Relaxed crystal structures

V3Co2SiN (Fd-3m), relaxed in r2SCAN:
{"group": "Fd-3m", "origin": 2, "cell": {"a": 10.623}, "sites": [["Si", "16c", 0, 0, 0], ["V", "48f", 0.4345, 0.125, 0.125], ["Co", "32e", 0.209, 0.209, 0.209], ["N", "16d", 0.5, 0.5, 0.5]]}

V3Fe2SiN (Fd-3m), relaxed in r2SCAN:
{"group": "Fd-3m", "origin": 2, "cell": {"a": 10.696}, "sites": [["Si", "16c", 0, 0, 0], ["V", "48f", 0.4345, 0.125, 0.125], ["Fe", "32e", 0.2093, 0.2093, 0.2093], ["N", "16d", 0.5, 0.5, 0.5]]}

V3Fe2SiN (Fd-3m), no spin, relaxed in r2SCAN:
{"group": "Fd-3m", "origin": 2, "cell": {"a": 10.592}, "sites": [["Si", "16c", 0, 0, 0], ["V", "48f", 0.4303, 0.125, 0.125], ["Fe", "32e", 0.2083, 0.2083, 0.2083], ["N", "16d", 0.5, 0.5, 0.5]]}

Cr3Co2SiN (Fd-3m), relaxed in r2SCAN:
{"group": "Fd-3m", "origin": 2, "cell": {"a": 10.587}, "sites": [["Si", "16c", 0, 0, 0], ["Cr", "48f", 0.4369, 0.125, 0.125], ["Co", "32e", 0.2082, 0.2082, 0.2082], ["N", "16d", 0.5, 0.5, 0.5]]}

Cr3Co2SiN (Fd-3m), relaxed in PBEsol:
{"group": "Fd-3m", "origin": 2, "cell": {"a": 10.373}, "sites": [["Si", "16c", 0, 0, 0], ["Cr", "48f", 0.436, 0.125, 0.125], ["Co", "32e", 0.2106, 0.2106, 0.2106], ["N", "16d", 0.5, 0.5, 0.5]]}

V3Co2SiO (Fd-3m), relaxed in r2SCAN:
{"group": "Fd-3m", "origin": 2, "cell": {"a": 10.652}, "sites": [["Si", "16c", 0, 0, 0], ["V", "48f", 0.4308, 0.125, 0.125], ["Co", "32e", 0.209, 0.209, 0.209], ["O", "16d", 0.5, 0.5, 0.5]]}

V3Co3O (Fd-3m), relaxed in r2SCAN:
{"group": "Fd-3m", "origin": 2, "cell": {"a": 10.755}, "sites": [["Co", "16c", 0, 0, 0], ["V", "48f", 0.4328, 0.125, 0.125], ["Co", "32e", 0.2075, 0.2075, 0.2075], ["O", "16d", 0.5, 0.5, 0.5]]}

V3Co2PN (Fd-3m), relaxed in r2SCAN:
{"group": "Fd-3m", "origin": 2, "cell": {"a": 10.562}, "sites": [["P", "16c", 0, 0, 0], ["V", "48f", 0.4337, 0.125, 0.125], ["Co", "32e", 0.2077, 0.2077, 0.2077], ["N", "16d", 0.5, 0.5, 0.5]]}

V3Co2PN (Fd-3m), relaxed in PBEsol:
{"group": "Fd-3m", "origin": 2, "cell": {"a": 10.461}, "sites": [["P", "16c", 0, 0, 0], ["V", "48f", 0.4292, 0.125, 0.125], ["Co", "32e", 0.2094, 0.2094, 0.2094], ["N", "16d", 0.5, 0.5, 0.5]]}

Cr3Co2CP (Fd-3m), relaxed in r2SCAN:
{"group": "Fd-3m", "origin": 2, "cell": {"a": 10.552}, "sites": [["P", "16c", 0, 0, 0], ["Cr", "48f", 0.4255, 0.125, 0.125], ["Co", "32e", 0.2068, 0.2068, 0.2068], ["C", "16d", 0.5, 0.5, 0.5]]}

V3Ni2SiO (Fd-3m), relaxed in r2SCAN:
{"group": "Fd-3m", "origin": 2, "cell": {"a": 10.711}, "sites": [["Si", "16c", 0, 0, 0], ["V", "48f", 0.4316, 0.125, 0.125], ["Ni", "32e", 0.2096, 0.2096, 0.2096], ["O", "16d", 0.5, 0.5, 0.5]]}

V3Co2PN (P4/mmm), relaxed in r2SCAN:
{"group": "P4/mmm", "cell": {"a": 2.886, "c": 9.33}, "sites": [["V", "1a", 0, 0, 0], ["N", "1c", 0.5, 0.5, 0], ["V", "2h", 0.5, 0.5, 0.2066], ["Co", "2g", 0, 0, 0.3609], ["P", "1d", 0.5, 0.5, 0.5]]}

V3Co2PN (P3m1), relaxed in r2SCAN:
{"group": "P3m1", "cell": {"a": 2.912, "c": 11.12}, "sites": [["N", "1a", 0, 0, 0], ["V", "1b", "1/3", "2/3", 0.1022], ["P", "1c", "2/3", "1/3", 0.2572], ["V", "1b", "1/3", "2/3", 0.4022], ["Co", "1a", 0, 0, 0.5699], ["Co", "1b", "1/3", "2/3", 0.724], ["V", "1c", "2/3", "1/3", 0.9062]]}
